Relaxed crystal structures

Ca2PdI2 (P-3m1), relaxed in r2SCAN+rVV10:
{"group": "P-3m1", "cell": {"a": 4.274, "c": 10.555}, "sites": [["Pd", "1a", 0, 0, 0], ["Ca", "2d", "1/3", "2/3", 0.1591], ["I", "2d", "2/3", "1/3", 0.335]]}

PdI2Br (C2/c), relaxed in r2SCAN+rVV10:
{"group": "C2/c", "cell": {"a": 6.566, "b": 11.716, "c": 12.975, "beta": 100.47}, "sites": [["Pd", "4e", 0, 0.1028, 0.25], ["Pd", "4d", 0.25, 0.25, 0.5], ["I", "8f", 0.1208, 0.2657, 0.1188], ["Br", "8f", 0.6597, 0.1067, 0.1256], ["I", "8f", 0.145, 0.9393, 0.1367]]}

Pd2I5Br (C2), relaxed in r2SCAN+rVV10:
{"group": "C2", "cell": {"a": 6.639, "b": 11.849, "c": 13.105, "beta": 100.63}, "sites": [["Pd", "2a", 0, 0.1028, 0], ["Pd", "2b", 0, 0.9101, 0.5], ["Pd", "4c", 0.2426, 0.255, 0.2458], ["I", "4c", 0.124, 0.2652, 0.8725], ["Br", "4c", 0.6633, 0.108, 0.8765], ["I", "4c", 0.141, 0.9417, 0.8868], ["I", "4c", 0.1082, 0.7487, 0.3669], ["I", "4c", 0.6372, 0.9073, 0.371], ["I", "4c", 0.1371, 0.0736, 0.387]]}

PdI2Br (C2), relaxed in r2SCAN+rVV10:
{"group": "C2", "cell": {"a": 6.565, "b": 11.755, "c": 12.956, "beta": 101.28}, "sites": [["Pd", "2a", 0, 0.1028, 0], ["Pd", "2b", 0, 0.9113, 0.5], ["Pd", "4c", 0.2445, 0.2563, 0.2503], ["I", "4c", 0.1246, 0.265, 0.8699], ["Br", "4c", 0.6587, 0.1081, 0.8734], ["I", "4c", 0.141, 0.9401, 0.8864], ["Br", "4c", 0.0945, 0.7554, 0.3696], ["I", "4c", 0.6295, 0.9109, 0.3722], ["I", "4c", 0.1366, 0.0763, 0.3894]]}

PdI2Br (C2), relaxed in r2SCAN:
{"group": "C2", "cell": {"a": 6.819, "b": 11.907, "c": 13.037, "beta": 101.51}, "sites": [["Pd", "2a", 0, 0.1028, 0], ["Pd", "2b", 0, 0.9109, 0.5], ["Pd", "4c", 0.2427, 0.2564, 0.2506], ["I", "4c", 0.1136, 0.2647, 0.869], ["Br", "4c", 0.6709, 0.1093, 0.8732], ["I", "4c", 0.1381, 0.9412, 0.8886], ["Br", "4c", 0.0819, 0.7555, 0.3684], ["I", "4c", 0.6406, 0.9095, 0.3735], ["I", "4c", 0.1361, 0.0733, 0.3909]]}

Pd2I5Br (Cc), relaxed in r2SCAN+rVV10:
{"group": "Cc", "cell": {"a": 6.629, "b": 11.864, "c": 13.095, "beta": 100.45}, "sites": [["Pd", "4a", 0, 0.097, 0.25], ["Pd", "4a", 0.2544, 0.2502, 0.5027], ["I", "4a", 0.1217, 0.2581, 0.1208], ["I", "4a", 0.8894, 0.2586, 0.3818], ["Br", "4a", 0.6573, 0.1041, 0.1251], ["I", "4a", 0.3587, 0.0982, 0.3764], ["I", "4a", 0.1416, 0.934, 0.1383], ["I", "4a", 0.862, 0.9359, 0.3642]]}

PdI2Br (Cc), relaxed in r2SCAN+rVV10:
{"group": "Cc", "cell": {"a": 6.603, "b": 11.663, "c": 12.896, "beta": 100.54}, "sites": [["Pd", "4a", 0, 0.0863, 0.25], ["Pd", "4a", 0.2494, 0.2484, 0.5037], ["Br", "4a", 0.0938, 0.2523, 0.1211], ["I", "4a", 0.8867, 0.2439, 0.3806], ["I", "4a", 0.6302, 0.0926, 0.125], ["I", "4a", 0.3614, 0.0876, 0.3807], ["Br", "4a", 0.1303, 0.9366, 0.1396], ["I", "4a", 0.8733, 0.9178, 0.3652]]}

PdI2Br (C2/m), relaxed in r2SCAN+rVV10:
{"group": "C2/m", "cell": {"a": 6.703, "b": 11.096, "c": 6.695, "beta": 108.04}, "sites": [["Pd", "2a", 0, 0, 0], ["Pd", "2d", 0, 0.5, 0.5], ["Br", "4i", 0.2373, 0, 0.7623], ["I", "8j", 0.2538, 0.1619, 0.2529]]}
